Relaxed point defects in In3Ga4Al5As12 (I-4)

Each is one defect in a periodic cell, named by the atoms that it adds and removes. Nearby atoms may have rearranged, and its site needn't be the most stable one. Unless it was free, the lattice is the bulk crystal's, which may come from another functional.

As in place of one Al atom (Al44As109Ga36In27, charge +2), relaxed in r2SCAN:
216
Lattice="17.3373 0 0 0 17.3373 0 8.6687 8.6687 17.3208" pbc="T T T"
Ga 8.673 2.89 -0.001
In 0.006 5.773 0.005
In 11.561 5.778 -0.001
Ga 2.89 8.671 -0.001
Ga 8.67 8.669 0.001
Ga 14.45 8.666 -0.002
In 5.778 11.559 0
In 17.332 11.564 0.005
In 11.559 17.33 -0.002
As 1.52 1.523 1.476
As 7.299 1.518 1.5
As 13.087 1.521 1.513
As 15.821 4.24 1.523
As 4.269 4.267 1.5
As 10.045 4.26 1.501
As 1.514 7.302 1.501
As 7.297 7.301 1.501
As 13.076 7.298 1.5
As 4.262 10.04 1.501
As 10.041 10.039 1.502
As 15.822 10.038 1.501
As 1.519 13.098 1.521
As 7.293 13.08 1.501
As 13.069 13.073 1.5
As 4.252 15.816 1.511
As 10.038 15.82 1.499
As 15.818 15.815 1.475
Al 5.798 2.907 2.871
Al 11.553 2.889 2.886
Al 17.401 2.914 2.868
Ga 2.906 5.801 2.871
Ga 8.67 5.783 2.881
Ga 14.449 5.785 2.882
Al 5.781 8.672 2.884
Al 11.556 8.668 2.884
Al 17.337 8.67 2.883
Ga 14.432 11.541 2.871
Ga 2.889 11.553 2.882
Ga 8.666 11.558 2.881
Al 5.784 14.449 2.886
Al 11.539 14.434 2.871
Al 17.274 14.425 2.867
Ga 8.668 17.336 2.881
Ga 14.413 17.271 2.854
Ga 2.925 17.403 2.853
As 7.149 4.413 4.27
As 12.925 4.411 4.265
As 18.709 4.435 4.269
As 10.195 7.148 4.266
As 4.418 7.154 4.27
As 15.971 7.151 4.265
As 7.145 10.19 4.267
As 12.922 10.184 4.272
As 18.706 10.187 4.266
As 4.415 12.926 4.264
As 10.19 12.925 4.269
As 15.969 12.904 4.268
As 18.734 15.948 4.261
As 7.148 15.964 4.267
As 12.897 15.962 4.269
As 4.442 18.713 4.267
As 10.19 18.71 4.265
As 15.943 18.725 4.263
In 2.927 2.926 5.712
In 14.412 14.411 5.714
In 8.669 2.894 5.768
In 14.41 2.928 5.822
Al 5.783 5.782 5.772
Al 11.554 5.784 5.781
Al 17.337 5.801 5.775
In 2.892 8.669 5.768
In 8.669 8.669 5.768
In 14.447 8.668 5.769
Al 17.339 11.538 5.775
Al 5.785 11.554 5.781
Al 11.556 11.557 5.771
In 2.929 14.41 5.822
In 8.669 14.443 5.769
Al 5.804 17.337 5.774
Al 11.535 17.339 5.775
As 17.339 17.337 5.773
As 4.407 4.404 7.278
As 10.184 4.41 7.273
As 15.963 4.432 7.274
As 7.146 7.153 7.275
As 12.924 7.159 7.274
As 18.707 7.156 7.277
As 4.414 10.179 7.272
As 10.192 10.186 7.274
As 15.968 10.183 7.276
As 7.154 12.928 7.275
As 12.93 12.934 7.28
As 18.712 12.908 7.275
As 15.942 15.95 7.282
As 4.44 15.958 7.275
As 10.188 15.962 7.276
As 7.15 18.714 7.277
As 12.898 18.72 7.276
As 18.732 18.729 7.282
Ga 8.664 5.783 8.662
Ga 14.431 5.799 8.673
Ga 20.224 5.786 8.659
Al 5.781 8.666 8.662
Al 11.556 8.673 8.662
Al 17.338 8.67 8.662
Ga 20.245 11.54 8.672
Ga 8.673 11.554 8.663
Ga 14.452 11.554 8.66
Al 5.799 14.432 8.675
Al 17.401 14.425 8.677
Al 11.554 14.451 8.659
Ga 8.669 17.338 8.661
Ga 20.26 17.271 8.687
Ga 14.414 17.408 8.688
Al 5.782 20.226 8.659
Al 11.538 20.246 8.675
Al 17.271 20.253 8.678
As 10.04 7.303 10.045
As 15.822 7.304 10.047
As 21.597 7.299 10.047
As 7.298 10.034 10.044
As 13.079 10.038 10.045
As 18.854 10.035 10.045
As 10.044 13.083 10.047
As 15.821 13.102 10.026
As 21.605 13.075 10.048
As 7.301 15.818 10.047
As 13.091 15.817 10.031
As 10.037 18.858 10.047
As 21.586 18.859 10.033
As 7.293 21.593 10.045
As 13.071 21.6 10.047
As 18.855 21.573 10.022
As 18.858 15.812 10.07
As 15.818 18.863 10.073
Al 8.668 8.668 11.547
Al 20.225 8.666 11.55
In 11.562 11.561 11.548
In 17.345 11.566 11.545
Al 14.454 14.454 11.55
In 11.559 17.346 11.55
Al 20.22 20.222 11.55
In 17.331 23.11 11.544
In 23.115 23.115 11.549
In 11.552 5.787 11.554
Al 14.449 8.672 11.55
In 5.787 11.551 11.554
Al 8.672 14.449 11.551
Al 20.244 14.432 11.565
In 5.78 17.332 11.55
In 17.338 17.337 11.578
Al 8.664 20.226 11.55
Al 14.431 20.245 11.565
As 7.296 7.301 13.049
As 18.851 7.294 13.046
As 10.042 10.037 13.046
As 15.823 10.044 13.045
As 21.599 10.032 13.05
As 13.079 13.086 13.047
As 10.047 15.816 13.049
As 10.038 21.592 13.049
As 21.595 21.589 13.046
As 13.076 7.306 13.051
As 7.3 13.082 13.052
As 18.856 13.081 13.057
As 15.818 15.812 13.057
As 21.602 15.814 13.056
As 7.292 18.86 13.052
As 13.073 18.862 13.057
As 18.857 18.864 13.059
As 15.821 21.595 13.056
Al 11.559 8.674 14.431
Al 17.336 8.67 14.436
Al 23.116 8.666 14.431
Ga 8.673 11.559 14.431
Ga 14.453 11.564 14.434
Ga 20.232 11.554 14.438
Al 17.341 14.448 14.444
Al 23.122 14.445 14.44
Al 11.563 14.452 14.437
Ga 8.67 17.339 14.44
Ga 14.446 17.341 14.442
Ga 20.229 17.335 14.442
Al 11.552 20.232 14.44
Al 17.333 20.228 14.444
Al 23.111 20.224 14.437
Ga 8.667 23.116 14.431
Ga 14.442 23.121 14.437
Ga 20.221 23.111 14.433
As 12.933 10.187 15.814
As 18.714 10.184 15.821
As 24.486 10.188 15.814
As 10.187 12.932 15.816
As 15.97 12.93 15.82
As 21.749 12.929 15.823
As 12.929 15.967 15.821
As 18.711 15.964 15.822
As 24.492 15.957 15.825
As 10.187 18.717 15.826
As 15.965 18.71 15.822
As 21.746 18.707 15.821
As 12.927 21.746 15.823
As 18.706 21.743 15.82
As 24.49 21.742 15.816
As 10.191 24.487 15.813
As 15.961 24.489 15.82
As 21.743 24.488 15.813
In 8.669 8.669 17.294
In 14.448 8.677 17.319
Ga 11.578 11.578 17.305
Ga 23.123 11.555 17.318
In 14.456 14.455 17.314
In 20.221 20.22 17.315
Ga 11.554 23.121 17.317
Ga 17.334 23.116 17.318
Ga 23.098 23.098 17.304

As in place of one In atom (Al45As109Ga36In26, charge +2), relaxed in r2SCAN:
216
Lattice="17.3373 0 0 0 17.3373 0 8.6687 8.6687 17.3208" pbc="T T T"
Ga 8.669 2.894 0.002
In -0.002 5.803 -0.002
In 11.572 5.764 0.002
Ga 2.893 8.667 0
Ga 8.67 8.669 0.001
Ga 14.446 8.669 -0.001
In 0.001 11.533 -0.002
In 5.765 11.571 0.002
Ga 8.669 14.443 0
Ga 14.443 2.891 0.071
Ga 2.896 14.447 0.071
As 1.457 1.457 1.427
As 15.879 15.881 1.425
As 7.297 1.524 1.505
As 13.041 1.519 1.506
As 4.225 4.223 1.5
As 10.039 4.264 1.499
As 15.816 4.289 1.506
As 1.521 7.299 1.504
As 7.286 7.289 1.496
As 13.071 7.302 1.496
As 4.265 10.036 1.497
As 10.049 10.05 1.498
As 15.815 10.038 1.504
As 1.519 13.051 1.505
As 7.296 13.075 1.498
As 13.111 13.114 1.502
As 4.295 15.819 1.506
As 10.039 15.813 1.505
Al 5.772 2.882 2.881
Al 11.536 2.904 2.901
Al 17.272 2.889 2.884
Ga 2.882 5.773 2.881
Ga 8.663 5.782 2.883
Ga 14.43 5.801 2.897
Al 5.779 8.664 2.883
Al 11.556 8.675 2.882
Al 17.337 8.669 2.884
Ga 2.904 11.538 2.896
Ga 8.671 11.559 2.883
Ga 14.454 11.564 2.882
Al 5.798 14.434 2.9
Al 11.564 14.457 2.882
Al 17.4 14.45 2.884
Ga 2.891 17.272 2.888
Ga 8.666 17.335 2.883
Ga 14.444 17.401 2.886
As 18.702 4.372 4.243
As 15.973 12.965 4.243
As 12.957 15.969 4.249
As 4.38 18.706 4.247
As 7.138 4.4 4.263
As 12.919 4.413 4.271
As 4.407 7.143 4.262
As 10.191 7.152 4.262
As 15.974 7.15 4.267
As 7.147 10.185 4.264
As 12.931 10.193 4.264
As 18.701 10.186 4.268
As 4.418 12.923 4.27
As 10.199 12.936 4.262
As 7.147 15.969 4.271
As 18.708 15.962 4.294
As 10.189 18.703 4.268
As 15.966 18.711 4.291
In 14.43 2.907 5.791
Al 5.774 5.774 5.769
Al 11.55 5.787 5.775
Al 17.33 5.762 5.761
In 8.669 8.669 5.766
In 14.453 8.673 5.771
In 20.222 8.663 5.77
Al 5.786 11.551 5.775
Al 11.563 11.564 5.769
Al 17.344 11.576 5.761
In 2.908 14.43 5.792
In 14.451 14.449 5.785
In 8.674 14.451 5.772
Al 5.766 17.332 5.766
Al 11.57 17.345 5.766
Al 17.337 17.338 5.797
In 8.662 20.223 5.771
In 20.224 20.225 5.784
As 4.41 4.405 7.276
As 10.186 4.406 7.27
As 15.971 4.406 7.279
As 7.144 7.15 7.265
As 18.698 7.141 7.265
As 12.926 7.156 7.27
As 4.411 10.181 7.269
As 10.194 10.188 7.264
As 15.978 10.197 7.264
As 7.151 12.931 7.271
As 12.927 12.932 7.278
As 18.703 12.932 7.28
As 4.413 15.966 7.28
As 10.201 15.967 7.268
As 15.97 15.963 7.283
As 7.136 18.706 7.269
As 12.924 18.709 7.28
As 18.705 18.711 7.285
Ga 8.663 5.779 8.651
Ga 14.447 5.788 8.659
Ga 20.219 5.779 8.659
Al 5.779 8.665 8.651
Al 11.558 8.673 8.651
Al 17.337 8.67 8.659
Ga 8.674 11.558 8.651
Ga 14.456 11.559 8.658
Ga 20.228 11.551 8.659
Al 5.785 14.445 8.661
Al 17.342 14.449 8.67
Al 11.561 14.455 8.663
Ga 8.668 17.337 8.66
Ga 14.447 17.342 8.668
Ga 20.226 17.332 8.668
Al 5.775 20.221 8.662
Al 11.551 20.231 8.66
Al 17.332 20.227 8.67
As 10.041 7.301 10.036
As 21.599 7.304 10.04
As 7.297 10.036 10.035
As 13.078 10.033 10.038
As 10.04 13.081 10.042
As 15.823 13.08 10.049
As 21.599 13.079 10.043
As 7.298 21.593 10.04
As 13.077 21.595 10.041
As 18.853 21.594 10.048
As 15.81 7.308 10.054
As 18.867 10.028 10.052
As 7.303 15.803 10.053
As 13.077 15.819 10.05
As 18.859 15.812 10.055
As 10.036 18.87 10.053
As 15.816 18.862 10.055
As 21.598 18.855 10.05
In 11.558 5.782 11.532
In 17.334 5.783 11.544
Al 8.668 8.668 11.525
In 5.78 11.555 11.533
In 11.578 11.575 11.525
In 17.343 11.553 11.543
Al 14.455 14.454 11.548
In 5.783 17.332 11.546
In 11.555 17.343 11.546
Al 20.22 20.22 11.548
In 23.099 23.1 11.526
Al 14.432 8.675 11.559
Al 20.242 8.662 11.559
Al 8.675 14.434 11.559
Al 20.232 14.442 11.554
In 17.338 17.337 11.551
Al 8.661 20.24 11.558
Al 14.442 20.232 11.553
As 7.29 7.301 13.028
As 10.048 10.035 13.026
As 15.823 10.031 13.049
As 13.081 13.085 13.049
As 21.594 21.59 13.049
As 13.044 7.301 13.075
As 18.853 7.306 13.051
As 21.632 10.035 13.074
As 7.298 13.047 13.073
As 18.857 13.075 13.056
As 10.039 15.816 13.051
As 15.821 15.818 13.056
As 21.607 15.808 13.056
As 7.299 18.859 13.052
As 13.068 18.867 13.057
As 18.853 18.858 13.056
As 10.04 21.626 13.069
As 15.818 21.599 13.054
Al 23.115 8.611 14.437
Al 11.56 8.727 14.437
Al 17.337 8.669 14.436
Ga 8.735 11.558 14.429
Ga 14.472 11.575 14.42
Ga 20.228 11.551 14.436
Al 17.339 14.45 14.438
Al 23.125 14.441 14.44
Al 11.571 14.465 14.422
Ga 8.67 17.339 14.436
Ga 14.447 17.343 14.437
Ga 20.227 17.334 14.437
Al 11.55 20.233 14.439
Al 17.335 20.226 14.438
Al 23.102 20.211 14.423
Ga 8.606 23.117 14.429
Ga 14.446 23.121 14.435
Ga 20.203 23.101 14.421
As 12.962 10.186 15.81
As 18.704 10.19 15.816
As 15.97 12.934 15.824
As 21.78 12.892 15.815
As 10.189 12.956 15.815
As 12.931 15.966 15.821
As 18.717 15.956 15.821
As 24.483 15.967 15.814
As 10.194 18.708 15.815
As 15.96 18.718 15.821
As 21.745 18.708 15.821
As 18.707 21.74 15.824
As 24.488 21.719 15.815
As 12.896 21.78 15.816
As 15.97 24.482 15.814
As 21.715 24.488 15.811
As 24.546 10.133 15.895
As 10.129 24.543 15.895
Ga 11.562 11.554 17.25
As 8.669 8.67 17.318
In 14.477 8.67 17.317
In 20.197 8.667 17.319
In 14.432 14.433 17.318
In 20.242 20.24 17.319
Ga 23.114 23.118 17.252

Ga in place of one As atom (Al45As107Ga37In27, charge -2), relaxed in r2SCAN:
216
Lattice="17.3373 0 0 0 17.3373 0 8.6687 8.6687 17.3208" pbc="T T T"
In 5.732 0.004 -0.002
In 11.568 0.004 0.002
Ga 2.824 2.826 0.035
Ga 8.662 2.885 -0.001
In 5.782 5.78 0.015
Ga 2.887 8.661 0
Ga 8.672 8.671 -0.002
In 0.004 11.568 0.001
Ga 14.443 14.442 0.01
In 0.081 0.087 0.097
As 7.282 1.518 1.495
As 13.084 1.518 1.501
Ga 1.518 1.575 1.548
As 4.272 4.264 1.475
As 10.042 4.258 1.499
As 15.802 4.278 1.516
As 1.516 7.286 1.498
As 7.306 7.31 1.501
As 13.056 7.315 1.496
As 4.265 10.038 1.499
As 10.042 10.039 1.5
As 15.821 10.04 1.497
As 1.516 13.086 1.5
As 7.307 13.067 1.498
As 13.06 13.066 1.5
As 4.275 15.797 1.522
As 10.044 15.817 1.497
As 15.817 15.806 1.471
Ga 2.841 17.399 2.808
Al 5.758 2.895 2.885
Al 11.564 2.886 2.881
Al 17.348 2.888 2.874
Ga 2.898 5.754 2.879
Ga 8.668 5.78 2.883
Ga 14.433 5.789 2.864
Al 5.781 8.669 2.886
Al 11.551 8.675 2.883
Al 17.339 8.662 2.877
Ga 2.889 11.565 2.878
Ga 8.673 11.556 2.879
Ga 14.443 11.556 2.883
Al 5.786 14.439 2.869
Al 11.557 14.448 2.887
Al 17.327 14.467 2.884
Ga 8.66 17.339 2.873
Ga 14.476 17.326 2.874
As 7.146 4.411 4.267
As 12.921 4.411 4.27
As 18.686 4.441 4.291
As 4.417 7.148 4.267
As 15.969 7.15 4.265
As 10.196 7.15 4.269
As 7.148 10.19 4.272
As 12.919 10.186 4.273
As 18.702 10.186 4.267
As 4.417 12.927 4.27
As 10.193 12.925 4.272
As 15.971 12.922 4.264
As 7.146 15.963 4.268
As 12.925 15.969 4.266
As 18.717 15.953 4.268
As 4.447 18.681 4.274
As 10.192 18.704 4.266
As 15.955 18.716 4.284
In 2.895 2.878 5.714
Al 17.341 17.327 5.748
In 8.666 2.89 5.763
Al 5.778 5.777 5.774
Al 11.559 5.777 5.774
Al 17.347 5.8 5.788
In 2.892 8.666 5.763
In 8.668 8.666 5.768
In 14.448 8.664 5.765
Al 5.778 11.56 5.773
Al 11.56 11.56 5.778
Al 17.335 11.557 5.773
In 8.664 14.447 5.765
In 14.451 14.449 5.76
In 20.209 14.447 5.761
Al 11.559 17.335 5.773
Al 5.794 17.352 5.781
In 14.44 20.214 5.771
As 4.402 4.397 7.261
As 10.189 4.407 7.273
As 15.966 4.409 7.27
As 7.145 7.153 7.278
As 12.922 7.155 7.278
As 18.705 7.173 7.292
As 4.416 10.181 7.273
As 10.191 10.182 7.276
As 15.965 10.183 7.275
As 7.149 12.928 7.278
As 12.929 12.934 7.275
As 18.707 12.919 7.282
As 4.415 15.959 7.265
As 10.192 15.956 7.273
As 15.972 15.964 7.269
As 7.164 18.709 7.289
As 12.912 18.711 7.286
As 18.709 18.711 7.253
Ga 20.225 17.339 8.639
Al 17.343 20.224 8.641
Ga 8.667 5.779 8.661
Ga 14.45 5.778 8.657
Ga 20.23 5.778 8.653
Al 5.78 8.669 8.664
Al 11.557 8.669 8.667
Al 17.334 8.679 8.669
Ga 8.671 11.556 8.665
Ga 14.448 11.559 8.661
Ga 20.229 11.552 8.658
Al 5.775 14.45 8.655
Al 11.559 14.446 8.662
Al 17.337 14.446 8.653
Ga 8.678 17.334 8.662
Ga 14.448 17.334 8.652
Al 5.777 20.231 8.652
Al 11.552 20.23 8.663
As 10.039 7.3 10.05
As 15.817 7.302 10.046
As 21.6 7.298 10.047
As 18.857 10.037 10.045
As 15.823 13.082 10.045
As 21.601 13.077 10.043
As 7.297 15.811 10.041
As 13.078 15.815 10.043
As 18.857 15.815 10.036
As 10.041 18.861 10.044
As 15.823 18.862 10.036
As 21.598 18.858 10.037
As 7.293 21.593 10.045
As 13.073 21.597 10.043
As 18.854 21.592 10.038
As 7.298 10.034 10.05
As 13.075 10.038 10.051
As 10.045 13.078 10.051
In 17.338 5.778 11.543
Al 20.221 8.666 11.544
In 17.348 11.564 11.546
Al 8.665 14.447 11.55
Al 14.448 14.447 11.546
Al 20.228 14.449 11.542
In 5.779 17.337 11.542
In 11.564 17.347 11.541
In 17.339 17.338 11.539
Al 8.665 20.22 11.543
Al 14.449 20.227 11.54
Al 20.227 20.226 11.54
In 5.784 5.783 11.554
Al 8.67 8.669 11.559
Al 14.447 8.666 11.552
In 11.556 11.555 11.567
In 23.117 11.559 11.556
In 11.559 23.117 11.557
As 18.855 7.297 13.049
As 15.839 10.031 13.034
As 21.587 10.031 13.041
As 13.083 13.086 13.049
As 10.039 15.831 13.033
As 15.823 15.818 13.045
As 21.6 15.814 13.045
As 13.083 18.862 13.048
As 18.855 18.861 13.045
As 10.039 21.577 13.038
As 15.819 21.592 13.043
As 21.597 21.589 13.045
As 7.298 7.3 13.056
As 13.072 7.306 13.055
As 10.038 10.033 13.06
As 7.299 13.08 13.052
As 18.859 13.09 13.051
As 7.292 18.859 13.05
Al 17.336 8.663 14.437
Al 23.115 8.68 14.437
Ga 14.457 11.542 14.429
Ga 20.229 11.56 14.438
Al 17.335 14.448 14.438
Al 23.118 14.447 14.436
Al 11.547 14.458 14.422
Ga 8.666 17.336 14.44
Ga 14.447 17.337 14.439
Ga 20.227 17.337 14.432
Al 11.559 20.226 14.433
Al 17.336 20.228 14.431
Al 23.116 20.23 14.436
Ga 8.687 23.113 14.44
Ga 14.445 23.117 14.436
Ga 20.23 23.116 14.437
Al 11.555 8.666 14.465
Ga 8.664 11.558 14.465
As 12.935 10.214 15.798
As 18.71 10.181 15.817
As 24.487 10.155 15.813
As 10.217 12.941 15.791
As 15.967 12.934 15.814
As 21.752 12.927 15.82
As 12.933 15.962 15.815
As 18.709 15.965 15.815
As 24.493 15.954 15.825
As 10.187 18.712 15.818
As 15.969 18.713 15.816
As 21.745 18.71 15.813
As 12.923 21.745 15.816
As 18.707 21.742 15.814
As 24.485 21.741 15.816
As 10.155 24.493 15.82
As 15.956 24.497 15.823
As 21.746 24.487 15.817
Ga 23.145 11.55 17.315
In 8.682 14.408 17.315
In 20.229 14.442 17.316
Ga 23.118 17.336 17.316
In 14.443 20.232 17.316
In 20.223 20.223 17.316
Ga 11.557 23.145 17.316
Ga 17.334 23.121 17.315
